Relaxed structures: amorphous Ge26In13Te61

A learned potential made each cell by melting and quenching, and DFT then relaxed it at 0 K.

A cell of the glass, with its volume free (Ge25In12Te59), relaxed in r2SCAN+rVV10:
96
Lattice="14.7981 0 0 0 14.7981 0 0 0 14.7981" pbc="T T T"
In 12.33 7.47 0.126
Ge 1.603 14.53 0.664
Te 7.837 1.542 0.827
In 13.893 11.675 1.044
Te 14.215 5.774 1.343
Te 10.097 8.581 1.385
Te 6.122 9.528 1.36
Ge 8.832 6.313 1.496
Te 11.923 13.483 1.646
Te 10.405 4.253 1.773
Ge 3.843 8.34 1.895
Te 3.81 5.813 2.071
Te 0.365 1.411 2.195
Te 1.727 12.345 2.197
Te 5.385 13.22 2.405
In 8.181 12.873 2.565
Te 9.167 0.615 3.448
Te 13.736 9.807 3.366
Ge 14.398 7.233 3.691
Ge 7.173 9.238 3.728
Te 2.45 9.143 4.014
In 0.197 14.054 4.006
Te 7.897 6.655 4.058
Te 9.074 10.924 4.328
Te 4.485 3.003 4.421
Te 11.703 6.634 4.369
In 5.138 5.722 4.533
Ge 11.728 9.299 5.137
Te 5.248 14.066 5.063
Te 12.765 12.948 5.249
Ge 6.773 1.438 5.42
Te 12.596 2.09 5.59
Ge 4.146 7.981 5.669
Te 0.823 5.471 5.858
Te 5.952 9.839 5.91
In 12.815 4.858 6.207
Te 9.157 14.478 6.205
Te 1.598 0.566 6.299
Te 2.416 11.498 6.644
Te 8.906 3.889 6.688
In 14.405 11.5 6.992
Ge 10.435 1.748 7.145
In 3.797 2.898 7.146
Te 13.314 8.957 7.377
Te 9.301 7.994 7.603
Ge 14.262 1.415 7.84
Te 5.595 0.904 7.993
Te 5.515 5.145 8.033
Te 2.843 7.732 8.021
Ge 0.13 6.91 8.146
Ge 1.857 13.491 8.205
Te 1.24 3.733 8.308
Te 9.715 11.785 8.294
Ge 9.862 5.595 8.533
Te 12.403 5.142 8.992
Te 5.514 10.673 9.081
Ge 7.095 3.228 9.24
Te 14.306 13.25 9.281
Te 10.985 1.492 9.659
Ge 9.946 9.585 9.66
Ge 6.903 7.705 9.82
Ge 3.628 5.388 10.08
Ge 3.663 9.203 10.076
Te 3.778 13.944 10.097
In 9.941 13.713 10.338
Te 8.398 5.41 10.703
Te 0.724 1.821 10.804
Te 12.178 9.131 10.832
Te 1.469 10.312 10.892
Te 5.206 3.449 11.409
Te 7.337 14.178 11.464
In 6.563 11.474 11.596
Te 4.786 7.363 11.654
Te 8.307 9.204 11.764
In 3.254 1.435 11.862
Te 0.347 6.47 11.935
Ge 2.563 12.438 12.031
Te 11.842 12.921 12.271
In 0.036 3.77 12.744
Te 11.195 6.209 12.687
Ge 11.158 10.348 13.029
Te 8.616 2.574 13.11
Te 0.439 13.528 13.307
Te 12.6 2.278 13.63
Te 4.531 11.63 13.62
Te 13.758 9.707 13.848
Ge 10.739 4.031 13.993
Ge 6.226 3.626 14.17
Ge 6.478 14.042 14.34
Ge 10.501 14.22 14.262
Te 2.432 4.005 14.371
Te 7.14 6.191 14.362
Ge 1.363 6.425 14.353
Te 3.79 0.882 14.584
Te 2.437 8.815 14.559
Te 8.587 12.218 14.656

A cell of the glass, with its volume free (Ge26In14Te61), relaxed in r2SCAN+rVV10:
101
Lattice="14.9231 0 0 0 14.9231 0 0 0 14.9231" pbc="T T T"
Te 0.128 7.286 0.258
Ge 10.177 12.103 0.321
Te 11.754 5.937 0.721
Te 4.222 1.966 0.823
Ge 9.698 8.085 0.952
Te 5.757 13.058 0.964
Ge 2.066 5.45 1.155
In 5.735 6.914 1.272
Te 6.937 9.396 1.634
Te 3.202 9.69 1.593
Te 7.417 4.558 1.887
Ge 0.676 9.18 1.972
In 1.554 13.356 1.966
Te 14.196 11.512 2.172
In 8.601 0.246 2.501
In 10.245 4.463 2.672
Te 9.246 12.427 2.736
Te 0.716 0.958 2.868
Te 11.048 1.776 2.857
Te 3.476 6.798 3.146
Te 10.876 9.309 3.128
Te 14.727 4.968 3.159
Ge 12.59 7.177 3.201
Te 4.137 13.258 3.187
Ge 3.582 1.142 3.354
Te 3.988 4.086 4.031
Te 6.557 1.327 4.076
Te 12.527 13.824 4.088
Te 14.897 8.25 4.455
Ge 14.388 10.871 4.757
Ge 9.325 7.86 5.048
Te 11.159 5.728 5.052
Te 6.932 10.21 5.346
In 14.795 0.059 5.509
Ge 0.073 4.489 5.64
Te 12.091 11.643 5.708
Te 1.531 12.243 5.663
Te 7.329 5.848 6.046
Ge 2.409 3.805 6.061
Te 13.386 2.599 6.249
Te 4.413 9.418 6.175
Te 9.558 2.289 6.421
Te 2.533 1.213 6.646
In 7.126 0.393 6.694
Te 5.045 13.264 7.183
Te 10.362 8.989 7.295
In 5.141 6.992 7.398
Te 9.136 13.325 7.402
Ge 7.115 11.639 7.515
Ge 8.055 3.981 7.687
Te 14.41 5.928 7.907
Te 13.494 14.247 8.039
Te 3.111 5.211 8.118
Ge 1.383 7.919 8.173
In 0.68 12.412 8.422
Te 6.034 2.437 8.535
In 11.696 6.91 8.566
Te 14.205 9.927 8.609
Ge 11.064 2.458 8.747
In 14.341 1.857 9.027
Ge 4.191 14.581 9.423
Te 2.187 2.047 9.468
Te 9.798 4.809 9.555
Te 7.13 10.48 9.893
Ge 7.993 7.787 9.952
Ge 4.38 9.686 10.128
Te 5.402 7.048 10.245
Te 11.566 11.884 10.311
Ge 9.111 13.207 10.289
Te 2.545 12.711 10.406
Te 9.998 0.887 10.788
Te 13.257 3.934 10.787
Te 1.541 7.507 10.9
In 7.253 1.559 11.035
Ge 14.419 9.119 11.104
Te 6.124 13.929 11.18
Te 12.18 7.687 11.421
Te 14.531 0.305 11.736
Ge 10.279 9.773 11.974
Te 2.294 3.476 12.115
In 13.098 12.922 12.363
Te 6.374 3.794 12.5
Ge 12.684 1.982 12.63
Te 8.313 7.636 12.721
Ge 0.026 4.818 12.783
Te 4.444 10.519 12.755
Te 0.072 10.863 12.923
Te 8.376 12.369 13.386
Te 10.364 4.452 13.561
In 6.968 9.863 13.756
Te 4.114 6.321 14.009
Ge 2.7 8.656 13.961
Te 2.053 13.724 14.137
Ge 4.644 14.714 14.096
In 1.703 1.662 14.27
Ge 8.058 3.571 14.433
Te 11.414 9.854 14.55
Te 8.314 0.962 14.632
Ge 11.1 1.672 14.836
Te 14.168 2.98 14.838
Te 12.126 13.838 14.914

A cell of the glass, with its volume free (Ge26In12Te60), relaxed in r2SCAN+rVV10:
98
Lattice="14.7776 0 0 0 14.7776 0 0 0 14.7776" pbc="T T T"
Te 6.677 10.344 0.066
Te 11.134 11.793 0.166
Ge 4.059 2.252 0.402
Te 5.059 14.474 0.415
Te 8.454 3.77 0.582
Te 0.731 8.936 1.06
Te 7.756 14.506 1.076
Te 12.33 5.89 1.449
Te 13.484 3.333 1.619
In 6.025 6.324 2.12
Ge 9.325 9.168 2.053
Te 2.088 1.713 2.374
Te 5.668 3.428 2.368
Te 14.254 12.683 2.447
Te 4.233 8.398 2.582
Te 3.494 11.884 2.56
Ge 11.848 11.611 2.774
Te 10.669 2.52 2.928
Ge 1.133 10.698 2.998
Te 8.622 6.773 3.303
Te 11.825 9.143 3.374
Te 1.526 5.429 3.658
In 3.046 14.369 3.916
Ge 3.351 3.545 3.96
Te 7.078 10.535 4.136
Te 10.345 13.277 4.138
Te 5.839 14.342 4.462
Te 8.392 2.215 4.71
Ge 3.106 7.385 4.855
Te 14.023 1.628 4.961
Ge 11.974 3.238 5.044
Ge 4.84 11.802 5.034
Te 0.622 9.208 5.052
Te 12.778 5.763 5.25
Te 5.497 5.705 5.453
In 7.142 8.003 5.493
Ge 9.255 11.278 5.607
Ge 0.431 4.358 6.143
Te 1.544 13.623 6.112
Te 3.033 2.656 6.489
Ge 10.063 2.811 6.563
In 1.826 10.943 6.959
Te 12.734 12.22 7.143
In 13.006 0.26 7.155
Te 4.281 9.398 7.248
In 6.207 14.688 7.25
Te 10.602 9.228 7.417
Te 9.365 5.058 7.586
Te 1.363 6.638 7.641
In 3.794 5.166 7.678
Te 8.293 12.738 7.712
Ge 11.898 5.574 7.763
Te 10.464 0.83 8.139
Te 8.04 8.455 8.152
Te 6.605 2.457 8.258
Te 13.421 3.62 8.614
In 6.141 11.149 8.611
Te 4.093 13.469 8.718
Te 12.215 7.67 9.216
Te 0.36 0.267 9.253
Ge 14.057 12.598 9.303
Te 1.042 10.762 9.691
Te 5.495 5.937 9.781
Ge 0.162 5.53 9.877
In 4.217 8.436 9.97
Te 2.09 3.588 10.382
Ge 7.507 1.867 10.631
Te 9.806 3.113 11.053
Te 5.618 10.476 11.303
Te 8.276 14.121 11.413
Te 4.429 14.282 11.37
Ge 11.036 0.287 11.549
Te 8.941 5.691 11.52
Ge 13.706 0.74 11.596
Te 9.58 10.599 11.577
Ge 1.885 13.394 11.62
Te 2.122 7.728 11.714
Te 12.828 12.836 11.666
Ge 3.601 5.388 12.02
Te 5.718 2.85 12.342
Te 13.018 4.255 12.297
Te 13.468 8.929 12.574
Ge 7.531 8.873 12.727
In 0.841 3.206 12.902
Ge 7.257 4.783 13.276
Ge 11.072 9.575 13.449
Te 0.793 0.48 13.628
Ge 8.541 1.406 13.843
Te 2.255 11.705 13.797
In 8.368 12.347 13.899
In 13.973 6.407 13.98
Te 5.701 6.704 14.027
Te 11.15 0.674 14.24
Ge 3.043 9.032 14.191
Ge 11.51 3.589 14.527
Te 1.811 5.259 14.534
Ge 14.43 11.082 14.451
Te 9.883 7.628 14.628

A cell of the glass, with its volume free (Ge26In14Te62), relaxed in r2SCAN+rVV10:
102
Lattice="15.0966 0 0 0 15.0966 0 0 0 15.0966" pbc="T T T"
Te 9.595 6.537 0.155
Te 7.391 14.3 0.474
Ge 4.883 2.985 0.557
Te 10.206 2.307 0.838
Ge 1.198 14.767 0.887
Te 14.395 12.808 0.972
Ge 12.425 14.742 1.008
Te 1.557 9.374 1.18
Te 4.697 6.395 1.448
Ge 2.137 6.86 1.352
Ge 8.457 4.377 1.507
Te 12.622 9.363 1.51
Ge 10.486 10.897 1.493
Te 1.756 3.114 1.863
Te 12.891 4.862 1.986
Ge 11.441 7.056 1.958
Te 3.169 13.546 2.212
In 6.08 11.022 2.461
Te 10.808 13.241 2.551
Ge 8.154 0.236 2.889
Ge 0.456 0.993 2.908
Te 6.078 2.193 2.982
Te 8.672 9.749 3.052
Te 13.008 1.42 3.569
Te 0.967 5.912 3.563
Ge 2.087 9.832 3.661
Ge 4.879 6.732 4.02
Te 6.699 13.223 4.118
Ge 1.995 12.241 4.174
Te 10.75 7.174 4.431
Te 7.404 6.626 4.547
Te 4.591 9.383 4.492
In 11.701 4.543 4.683
Te 14.746 13.154 4.859
In 7.381 3.857 4.964
In 4.429 15.034 5.039
Te 3.281 4.946 5.175
Te 0.729 8.27 5.218
Te 1.578 1.438 5.314
Te 9.814 2.599 5.461
In 9.136 10.871 5.76
Ge 14.114 1.949 5.898
Te 13.099 11.005 6.109
Te 9.75 13.602 6.25
Te 3.338 12.34 6.381
Te 13.778 4.42 6.626
Te 5.314 3.612 7.003
Te 10.96 9.075 7.095
Ge 0.24 10.063 7.432
In 1.129 13.977 7.427
In 12.091 13.187 7.711
Te 7.235 10.476 7.859
Te 6.276 14.692 7.904
Te 13.615 0.479 8.053
Te 3.837 7.891 8.223
Ge 7.624 1.951 8.547
Te 14.041 8.084 8.648
Te 2.688 0.826 8.869
In 5.685 5.746 8.855
Te 8.452 6.357 8.879
In 8.431 13.112 8.999
Ge 9.263 9.221 9.23
Te 0.012 12.041 9.363
Te 4.414 11.767 9.494
In 1.373 7.308 9.651
Te 9.814 0.636 9.811
Te 11.992 4.035 9.88
Te 10.856 11.725 9.902
Ge 4.931 14.444 10.271
Te 1.136 4.681 10.679
Ge 2.215 11.52 10.749
Te 6.314 2.276 10.931
In 4.612 8.496 10.941
In 1.706 0.348 11.426
Ge 8.871 6.23 11.526
Te 10.931 7.925 11.472
Te 14.122 14.789 11.456
Ge 13.809 4.68 11.606
Te 4.779 5.692 11.603
Te 7.08 9.47 11.709
Te 7.202 13.232 11.743
Ge 8.081 0.588 11.751
Te 10.062 3.871 11.92
Te 2.002 9.147 11.92
Te 13.717 10.355 12.678
In 11.38 11.853 12.708
Te 2.6 13.042 12.866
Te 3.025 2.342 13.007
Te 12.981 6.763 13.017
Ge 6.869 6.418 13.176
In 14.861 12.786 13.27
Te 11.326 14.657 13.528
Te 13.846 2.823 13.588
Ge 9.006 0.74 14.128
Te 1.41 6.063 14.072
Te 7.168 3.854 14.278
Te 9.19 11.158 14.342
Ge 7.192 9.017 14.401
Ge 1.131 3.477 14.459
Ge 11.519 4.535 14.497
Te 4.964 0.467 14.576
Te 5.221 10.739 14.97

A cell of the glass, with its volume free (Ge26In12Te60), relaxed in r2SCAN+rVV10:
98
Lattice="14.8026 0 0 0 14.8026 0 0 0 14.8026" pbc="T T T"
Ge 11.07 11.116 0.115
Te 2.478 13.719 0.135
Ge 6.38 1.894 0.623
Ge 14.647 3.879 0.802
Te 10.395 1.304 0.871
Ge 10.461 3.915 0.873
Ge 1.284 7.843 0.892
In 2.895 11.134 1.221
Te 13.862 13.375 1.334
Ge 12.003 7.021 1.501
In 13.407 10.599 1.5
Te 9.429 12.75 1.583
Ge 5.679 8.343 1.823
Te 6.574 4.178 1.87
Te 3.638 6.768 2.324
Te 2.496 3.067 2.447
In 3.222 0.261 2.491
Te 14.425 6.074 2.513
Ge 9.089 9.897 2.621
Te 5.396 10.89 2.617
Te 6.02 0.368 2.841
Te 7.836 7.259 2.949
Te 1.038 9.828 2.891
Te 13.116 2.162 3.213
Te 10.522 5.094 3.229
Te 11.679 9.218 3.365
Ge 10.474 13.035 4.025
Ge 0.711 2.116 4.188
In 5.219 3.072 4.251
Ge 3.849 9.563 4.544
Te 9.422 0.513 4.749
Te 13.041 12.965 4.736
Ge 12.832 4.509 4.753
Te 1.652 14.525 4.751
Te 9.389 11.259 5.622
Te 7.859 3.58 5.687
Te 4.286 5.612 5.73
In 7.073 6.392 5.656
Ge 11.774 0.996 5.949
Te 5.868 13.221 5.854
Te 0.838 4.007 6.046
Te 6.052 9.254 6.142
Te 2.968 11.525 6.172
Te 13.225 7.122 6.539
Te 3.623 1.994 6.709
Te 1.8 9.011 6.839
Te 10.463 7.325 6.87
Te 11.32 3.451 6.987
Ge 8.71 13.48 7.126
Ge 12.881 13.1 7.419
Ge 5.313 0.218 7.638
Ge 4.232 7.945 7.827
In 13.899 2.833 7.937
Ge 4.482 4.178 8.003
Te 0.055 0.061 8.171
Ge 6.944 3.55 8.16
In 5.848 11.351 8.199
Te 7.401 7.133 8.441
In 10.532 9.74 8.391
Te 10.987 14.515 8.436
Te 13.21 10.843 8.625
Te 7.509 1.068 8.861
In 13.516 7.036 9.333
Ge 1.779 10.291 9.294
Te 8.456 11.516 9.369
Te 2.865 5.865 9.518
Te 4.181 13.61 9.541
Te 8.523 4.911 9.736
Te 4.427 9.666 9.981
Te 13.759 4.292 10.385
Te 2.423 1.799 10.589
Te 0.967 8.092 10.712
Te 11.341 8.164 10.815
Ge 0.36 0.214 10.887
Ge 1.511 4.239 11.187
In 5.817 0.063 11.497
Te 9.767 2.338 11.737
Ge 13.258 9.967 11.705
Te 0.892 12.613 11.71
Te 5.722 2.868 11.843
Ge 10.241 4.921 12.244
Te 11.315 11.913 12.374
Te 13.484 1.274 12.503
Te 5.767 6.626 12.708
Te 8.233 13.88 12.667
In 13.504 13.417 13.39
Te 1.385 5.432 13.654
Te 3.084 9.502 13.747
Te 7.27 10.62 13.734
Ge 8.478 1.408 13.848
Te 5.177 13.528 13.959
Te 4.103 2.471 14.07
Te 12.383 4.83 14.138
Ge 5.539 8.72 14.166
Te 13.678 8.689 14.203
Te 8.559 5.112 14.366
In 4.195 5.319 14.671
Te 9.389 9.01 14.664

A cell of the glass, with its volume free (Ge26In14Te62), relaxed in r2SCAN+rVV10:
102
Lattice="14.9612 0 0 0 14.9612 0 0 0 14.9612" pbc="T T T"
Te 7.254 0.029 0.207
Te 1.314 7.839 0.535
Te 11.618 1.97 0.584
Te 3.767 0.57 0.868
Te 0.478 3.154 0.87
Te 4.625 4.649 0.904
Ge 8.4 10.836 0.892
Te 10.618 12.363 1.052
In 9.697 0.113 1.476
Te 14.618 14.258 1.597
Te 9.187 8.373 1.706
Ge 6.634 7.076 1.963
In 0.759 11.598 1.996
Te 6.324 11.903 2.078
In 0.488 5.759 2.239
Te 13.611 9.657 2.194
Te 9.081 3.429 3.1
Te 12.779 6.268 3.178
Ge 4.841 2.448 3.274
In 11.637 11.473 3.539
Te 5.012 8.274 3.667
Te 2.72 11.675 3.938
In 11.743 3.827 4.042
Ge 7.696 5.593 3.955
Ge 2.41 14.315 4.107
Te 2.223 2.76 4.179
Te 9.578 14.632 4.221
Te 2.138 5.524 4.521
In 7.546 12.555 4.549
Te 5.042 14.944 4.515
Te 0.556 8.878 4.601
Te 13.311 1.728 5.016
Te 9.497 10.431 5.045
Ge 7.823 1.938 5.073
Te 13.444 12.86 5.171
Te 5.81 4.15 5.31
Ge 6.643 8.797 5.721
Te 9.06 6.633 6.037
Ge 14.1 6.912 5.99
Ge 14.254 10.594 6.132
Te 5.523 11.277 6.27
Ge 10.734 4.648 6.359
Ge 11.067 0.563 6.688
Ge 2.8 1.968 6.756
Te 1.698 14.563 6.752
Te 12.388 8.951 6.998
Ge 5.306 1.741 7.211
Te 9.269 2.666 7.32
Ge 10.409 11.581 7.447
Te 8.7 13.815 7.523
In 13.797 2.73 7.671
Te 5.326 7.581 7.799
Te 2.543 9.084 7.759
Ge 6.792 5.299 7.927
Te 0.768 11.243 8.192
Te 12.434 5.15 8.281
Te 0.798 7.032 8.32
Te 4.358 14.235 8.43
Te 1.444 3.255 8.55
Te 8.947 9.783 8.931
Te 12.598 0.502 9.022
In 6.398 11.069 8.96
Te 4.952 3.679 9.103
In 13.833 9.162 9.604
Te 7.043 13.712 9.861
Ge 10.166 1.249 10.125
Te 8.43 6.038 10.108
Te 12.651 11.82 10.536
Ge 6.562 8.023 10.697
Te 4.221 10.663 10.729
Te 1.056 13.756 10.854
Ge 3.541 14.866 11.016
Te 11.859 7.63 11.116
Te 6.819 2.01 11.359
In 10.572 10.134 11.39
Te 10.947 3.682 11.478
Te 4.631 6.267 11.596
Te 0.9 9.065 11.699
Te 13.504 2.24 11.88
In 6.951 4.686 12.102
Te 10.192 14.38 12.127
Te 2.757 2.785 12.207
Te 1.361 5.235 12.245
Te 4.989 12.884 12.22
Ge 0.342 0.405 12.806
In 14.614 11.501 12.795
Ge 7.443 8.332 13.126
Te 8.318 10.86 13.092
Ge 8.445 1.082 13.167
In 13.918 7.797 13.365
Ge 14.39 4.051 13.549
Ge 9.929 2.938 13.803
Te 13.291 13.882 13.998
Ge 9.619 7.323 14.15
In 3.705 6.823 14.273
Te 12.562 9.975 14.434
Te 12.559 5.577 14.519
Te 2.134 11.775 14.471
Te 8.305 4.931 14.636
Te 5.482 9.026 14.747
Ge 3.003 2.89 14.848
Ge 1.681 14.388 14.767
